Computed properties of LaCoAl4 (Cmcm)

This crystal was built from LaCoIn4 (Cmcm; itself a constructed crystal) by replacing In by Al.

Method
Structure relaxed by r2SCAN in the program VASP. Also run on that structure: LDA (VASP). Relaxed separately: PBEsol (GPAW) and the machine-learned potential SevenNet-l3i5.

Computing times, on virtual CPUs of a shared Intel Xeon server
Method | k-points | One run
r2SCAN (VASP) | 7×4×7 | not given
PBEsol (GPAW) | 7×4×7 | 19 min on 6 CPUs
LDA (VASP) | 7×4×7 | not given
SevenNet-l3i5 | n/a | under 1 s on 1 CPU
PBEsol+DMFT (w2dynamics) | 8×6×8 | not given
One run is the wall time to compute the 12-atom cell from scratch, at fixed geometry with those k-points, plus any analysis of its bands, orbitals and charges, which differs between methods. DMFT's k-points and times are for primitive cells, which can have fewer atoms, and one run covers its bands and all the iterations of its loop.

The properties listed below are for a state with no moment on Co. The density of states is a broadened average over interpolated bands, and can be 20% or more from the value at the Fermi level itself.

Properties
Formation energy (eV/atom): r2SCAN gives −0.470, PBEsol gives −0.489, SevenNet-l3i5 gives −0.523
Volume per atom (Å³): r2SCAN gives 18.28, PBEsol gives 18.06, SevenNet-l3i5 gives 18.49
Bulk modulus (GPa): SevenNet-l3i5 gives 88
Density of states within 0.4 eV of E_F (states/eV per atom): r2SCAN gives 0.42, PBEsol gives 0.46, LDA gives 0.46

It has no band gap in r2SCAN. r2SCAN-L in the program VASP has no result, as it failed a test of convergence. Dynamical mean-field theory (PBEsol+DMFT in w2dynamics; U = 7.3 eV and J = 0.88 eV on Co d; no 4f states) describes the paramagnet at 600 K. Such results depend on U and J. The paramagnet is a Fermi liquid. It has a mass enhancement of 1.1 and no large unscreened d moment.

Stability
At 0 K, SevenNet-l3i5 finds a vibration that is very soft or unstable.

Structure
The crystal is orthorhombic (Cmcm). Its primitive cell in extended XYZ format, in Å:
12
Lattice="4.1316 0 0 0 0 6.6184 2.0658 -8.0202 0" pbc="T T T"
Co 4.132 -4.4 4.964
Co 2.066 -3.621 1.655
Al 0 0 3.309
Al 0 0 0
Al 4.132 -6.691 4.964
Al 2.066 -1.329 1.655
Al 2.066 -4.895 3.682
Al 4.132 -3.125 2.937
Al 4.132 -3.125 0.373
Al 2.066 -4.895 6.246
La 2.066 -1.855 4.964
La 4.132 -6.165 1.655